Relaxed surfaces of Y2ZrO5 (P21/c)

Miller indices refer to the conventional cell with roughly a = 7.5 Å, b = 5.5 Å, c = 11.4 Å, beta = 107.4°. A slab's termination, or an adsorbate's site, needn't be the most stable one. Unless it was free, the lattice is the bulk crystal's, which may come from another functional.

A (21-1) slab (80 O, 32 Y and 16 Zr atoms), relaxed in r2SCAN with the first 52 atoms held:
128
Lattice="12.3924 0 0 -5.8436 11.3431 0 0 0 27.4541" pbc="T T F"
O 0.367 3.407 11.531
O 3.13 1.894 11.817
O -0.889 7.478 11.751
O -2.735 9.656 11.887
Y 11.296 1.787 11.952
Y -3.379 7.474 12.042
Y 2.814 7.469 12.039
Y -0.693 5.297 12.067
Zr 2.35 3.778 12.2
Zr 8.546 3.778 12.2
Zr -0.572 9.45 12.2
Zr 5.624 9.45 12.2
Y 5.393 2.259 12.333
Y 1.886 0.087 12.361
Y 8.079 0.083 12.358
Y 5.797 5.769 12.449
O 1.591 9.243 12.513
O 5.589 0.079 12.649
O 1.57 5.662 12.583
O 4.333 4.149 12.87
O 4.31 11.021 12.99
O 7.582 2.195 13.196
O 10.368 3.568 13.171
O 7.872 5.51 13.231
O 4.824 7.789 13.167
O 0.199 1.375 13.696
O 6.851 9.96 13.758
O -0.822 5.824 14.223
O 2.226 3.545 14.287
O -3.318 7.766 14.283
O -0.532 9.139 14.258
O 2.74 0.313 14.464
O 2.717 7.185 14.584
O 1.461 11.256 14.805
O 5.459 2.091 14.941
O 5.48 5.672 14.871
Y 1.253 5.565 15.006
Y 1.657 9.075 15.121
Y 5.164 11.248 15.093
Y -1.029 11.252 15.096
Zr 1.426 1.885 15.254
Zr 7.622 1.885 15.254
Zr -1.496 7.556 15.254
Zr 4.7 7.556 15.254
Y -1.963 3.861 15.412
Y 4.236 3.865 15.415
Y 7.743 6.037 15.387
Y -4.246 9.547 15.502
O 9.785 1.678 15.567
O 3.92 9.44 15.637
O 7.939 3.857 15.703
O 6.683 7.927 15.924
O 7.272 1.5 8.108
O 1.238 1.791 8.249
O 1.063 9.434 8.17
O 4.264 0.074 8.318
O 4.373 7.387 8.256
O 4.632 4.136 8.47
O 4.732 10.953 8.512
O 9.035 3.686 8.718
O 7.426 9.586 8.728
Y 3.184 9.286 8.931
Zr 0.393 11.288 8.901
Y 6.638 3.508 9.04
O 7.486 5.954 8.98
Zr 0.177 0.177 9.108
Y 9.306 1.405 9.085
Zr 9.48 5.582 9.143
O -2.4 7.636 9.148
Zr 3.594 5.725 9.159
Y 3.386 1.897 9.334
Y 0.374 3.52 9.256
O -0.713 5.451 9.252
Y 6.316 7.766 9.261
Y -0.059 7.727 9.352
Y -2.753 9.852 9.359
O -0.961 1.902 9.711
O 2.026 7.159 9.849
O 2.414 4.069 10.004
O 2.106 0.256 10.104
O 5.511 1.763 10.12
O 2.184 11.092 10.096
O -0.556 9.735 10.18
O 4.484 6.156 10.79
O 4.285 8.908 10.769
O 9.175 2.049 11.21
O 9.563 5.397 11.154
O 6.416 11.113 11.183
O 6.728 3.996 11.254
O 6.971 7.895 11.41
O 0.079 3.44 16.044
O 0.322 7.339 16.2
O -2.125 9.285 16.244
O 0.634 0.221 16.272
O -2.513 5.938 16.3
O 2.765 2.427 16.685
O 2.566 5.178 16.664
O 7.606 1.599 17.274
O 1.539 9.571 17.334
O 4.944 11.079 17.35
O 4.866 0.242 17.358
O 4.636 7.266 17.45
O 5.024 4.175 17.605
O -4.381 9.432 17.743
Y 9.803 1.482 18.095
Y 7.109 3.607 18.102
Y 3.664 9.437 18.12
Y 0.734 3.568 18.193
O 7.763 5.883 18.202
Y 6.676 7.815 18.199
O 9.45 3.698 18.306
Zr 3.456 5.609 18.295
Zr -2.43 5.752 18.311
Zr -5.519 11.158 18.346
Y 0.412 7.826 18.414
Y -2.256 9.93 18.369
Y 3.866 2.048 18.523
O -0.436 5.38 18.474
Zr 6.657 0.046 18.553
O -0.376 1.749 18.726
O -1.985 7.649 18.736
O 2.318 0.381 18.943
O 2.418 7.198 18.984
O 2.786 11.26 19.136
O 2.677 3.948 19.198
O 5.812 9.543 19.205
O 5.987 1.9 19.284
O -0.221 9.834 19.346

A (21-1) slab (80 O, 32 Y and 16 Zr atoms), relaxed in r2SCAN with the first 56 atoms held:
128
Lattice="12.3924 0 0 -5.8436 11.3431 0 0 0 27.0499" pbc="T T F"
O 1.027 9.611 11.231
O 4.375 0.21 11.291
O 7.16 1.583 11.265
O 4.075 7.332 11.295
O 4.589 4.1 11.472
O 4.566 10.972 11.592
O 9.153 3.7 11.813
O 7.307 5.878 11.948
O 7.329 9.459 11.879
Y 3.102 9.352 12.013
Y 9.349 1.519 12.128
Y 0.464 3.691 12.1
Y 6.663 3.696 12.104
Zr 0 0 12.261
Zr 6.196 0 12.261
Zr -2.922 5.672 12.261
Zr 3.274 5.672 12.261
Y -0.114 7.648 12.419
Y 6.085 7.652 12.422
Y -2.8 9.824 12.395
Y 3.447 1.991 12.51
O -0.78 1.884 12.644
O -0.759 5.465 12.575
O -2.605 7.644 12.71
O 1.983 0.371 12.931
O 1.96 7.243 13.051
O 2.474 4.011 13.228
O 2.174 11.133 13.232
O 5.522 1.732 13.292
O -0.611 9.76 13.257
O 4.501 6.182 13.819
O 4.398 8.94 13.758
O 9.221 2.046 14.284
O 6.725 3.988 14.345
O 9.51 5.361 14.319
O 6.425 11.11 14.349
O 6.939 7.878 14.525
O 0.367 3.407 14.646
O 3.13 1.894 14.933
O -0.889 7.478 14.867
O -2.735 9.656 15.002
Y 11.296 1.787 15.067
Y -0.693 5.297 15.182
Y -3.379 7.474 15.157
Y 2.814 7.469 15.154
Zr 2.35 3.778 15.315
Zr 8.546 3.778 15.315
Zr -0.572 9.45 15.315
Zr 5.624 9.45 15.315
Y 5.393 2.259 15.448
Y 1.886 0.087 15.476
Y 8.079 0.083 15.473
Y 5.797 5.769 15.564
O 1.591 9.243 15.628
O 1.57 5.662 15.698
O 5.589 0.079 15.764
O -1.225 5.715 8.18
O -0.914 9.074 8.213
O -0.815 1.826 8.32
O 1.994 3.645 8.379
O -3.894 7.616 8.397
O 5.519 9.358 8.353
O 2.259 0.381 8.533
O 2.43 7.215 8.594
O 0.861 11.275 8.702
O 5.097 5.797 8.834
O 7.749 3.801 9.039
Y 0.835 5.523 9.021
Zr -1.922 7.474 8.975
Zr 1.052 1.935 9.1
O 5.148 2.182 9.149
Y 1.171 9.01 9.101
Y -1.59 11.092 9.07
Zr 7.152 1.794 9.227
Y 10.19 3.713 9.2
Zr 4.417 7.796 9.181
Y 4.768 11.286 9.213
Y 3.94 3.98 9.303
Y 7.352 6.016 9.366
Y -4.791 9.436 9.415
O 9.233 1.607 9.734
O 3.304 9.503 9.779
O -0.29 3.756 10.112
O 0.194 0.184 10.237
O -0.147 7.337 10.219
O 6.347 7.764 10.207
O -2.674 9.335 10.244
O -2.857 5.912 10.262
O 1.976 5.211 10.887
O 1.983 2.356 10.957
O 4.351 4.156 16.073
O 4.253 10.965 16.138
O 10.349 3.543 16.328
O 7.523 2.146 16.44
O 7.918 5.516 16.368
O 4.659 7.731 16.443
O 0.073 1.361 16.886
O 6.807 9.944 16.931
O -0.858 5.769 17.42
O -0.56 9.201 17.378
O -3.303 7.833 17.491
O 2.278 3.451 17.589
O 2.613 0.374 17.727
O 5.732 5.671 17.94
Y 4.313 4.089 18.231
Y 1.112 5.41 18.241
Y 1.578 9.148 18.164
Y -1.102 11.202 18.165
Y 5.009 11.166 18.193
O 5.381 2.144 18.322
Zr 1.104 1.804 18.414
Zr 7.593 1.976 18.423
Y -1.985 3.977 18.489
Y 7.867 6.122 18.47
Zr 4.767 7.48 18.46
O 9.588 1.579 18.583
Zr -1.522 7.621 18.601
O 1.181 11.232 18.559
O 3.78 9.27 18.668
Y -4.278 9.65 18.658
O 3.254 6.1 18.776
O 8.074 3.849 18.891
O 0.554 7.451 19.047
O 0.094 3.504 19.095
O 6.612 7.933 19.183
O 0.349 0.185 19.377
O -2.509 6.056 19.449
O -2.16 9.469 19.392

A (013) slab (80 O, 32 Y and 16 Zr atoms), relaxed in r2SCAN with the first 54 atoms held:
128
Lattice="7.4204 0 0 -3.0875 19.4169 0 0 0 27.4159" pbc="T T F"
O 3.881 13.018 11.516
O 0.324 5.963 11.61
O 6.009 3.129 11.799
O 2.883 7.091 11.85
O 2.465 15.771 11.762
Y 0.588 8.253 11.923
Y -1.417 11.858 11.875
Y -0.955 17.957 11.926
Y 0.127 1.588 12.247
Zr 2.166 5.209 12.218
Zr 5.877 5.209 12.218
Y 4.206 8.83 12.189
Zr 0.623 14.917 12.218
Zr 4.333 14.917 12.218
Y 3.745 2.165 12.514
Y 2.201 11.878 12.51
O 1.45 3.327 12.587
O 5.744 7.289 12.638
Y 2.663 17.977 12.562
O -1.22 14.063 12.675
O 4.009 4.455 12.826
O -2.635 16.817 12.921
O 2.342 0.44 13.026
O 4.465 10.844 13.119
O 5.425 0.804 13.175
O 0.447 16.812 13.314
O -0.093 11.492 13.609
O 1.339 13.843 13.807
O 0.798 8.524 14.102
O 6.329 5.114 14.241
O 4.201 14.492 14.297
O 1.991 5.478 14.39
O 3.881 8.519 14.495
O 0.324 1.463 14.59
O 2.465 11.272 14.741
O 2.883 2.592 14.829
O 2.922 18.047 14.778
Y 0.588 3.753 14.902
Y 6.003 7.359 14.854
Y -0.955 13.457 14.905
Zr 2.166 0.709 15.198
Zr 5.877 0.709 15.198
Y 4.206 4.331 15.169
Zr 0.623 10.418 15.198
Zr 4.333 10.418 15.198
Y 4.46 16.505 15.227
Y 2.201 7.379 15.49
Y 2.663 13.477 15.541
Y 0.657 17.082 15.493
O 5.744 2.789 15.617
O -1.637 18.244 15.566
O -1.22 9.564 15.654
O 0.922 19.373 15.806
O 4.785 12.317 15.9
O 1.974 0.898 8.27
O -1.221 14.104 8.311
O 0.804 17.502 8.276
O -0.02 4.091 8.511
O 4.093 17.504 8.538
O 0.32 10.388 8.608
O 2.162 14.36 8.747
O 5.654 0.752 8.781
O 5.929 7.656 8.763
O 2.71 11.627 8.813
Y 0.529 12.91 8.932
Y -1.298 16.271 8.861
Y 1.842 2.941 9.13
Zr 0.647 19.286 9.134
Y 4.182 13.339 9.2
Zr -2.862 19.335 9.224
Y 0 6.072 9.293
Zr -1.432 9.646 9.288
O 1.575 7.796 9.353
Zr 2.126 9.874 9.417
Y 2.339 16.368 9.456
Y 5.793 2.884 9.613
Y 3.692 6.769 9.668
O -1.804 11.644 9.659
O 3.994 9.044 9.844
O -1.154 18.352 9.841
O 2.375 5.022 10.026
O 0.308 1.913 10.112
O 5.37 5.326 10.19
O 4.55 15.34 10.201
O 3.646 2.159 10.264
O -0.068 15.912 10.628
O 1.267 18.492 10.907
O 0.708 12.913 11.137
O -1.042 9.563 11.229
O 4.237 18.984 11.3
O 1.976 9.947 11.449
O -0.731 15.388 15.967
O 4.429 6.351 16.116
O 2.287 15.772 16.187
O 0.537 12.423 16.279
O -0.022 6.844 16.509
O 1.314 9.423 16.788
O 6.384 0.592 17.226
O 0.687 3.76 17.152
O 4.116 9.996 17.215
O 4.025 4.005 17.304
O 1.958 0.896 17.389
O 2.399 6.983 17.575
O 4.671 16.291 17.572
Y -2.446 18.566 17.748
Y 5.96 3.035 17.803
O 3.049 13.691 17.757
Y -1.093 8.968 17.96
Zr -0.881 15.462 17.999
Zr 2.677 15.689 18.128
O -0.329 17.539 18.063
Y 1.245 19.263 18.123
Zr 4.107 6.001 18.192
Y 4.484 11.996 18.216
Y 2.491 2.977 18.286
Zr 0.599 6.049 18.282
Y 0.717 12.425 18.484
O 6.099 5.166 18.635
Y 2.544 9.064 18.555
O -1.464 13.708 18.603
O -0.917 10.975 18.669
O 2.737 17.68 18.653
O 0.925 14.947 18.808
O 4.353 1.827 18.905
O 4.573 7.831 18.878
O 2.359 5.02 19.146
O 0.441 7.833 19.14
O 2.466 11.231 19.105
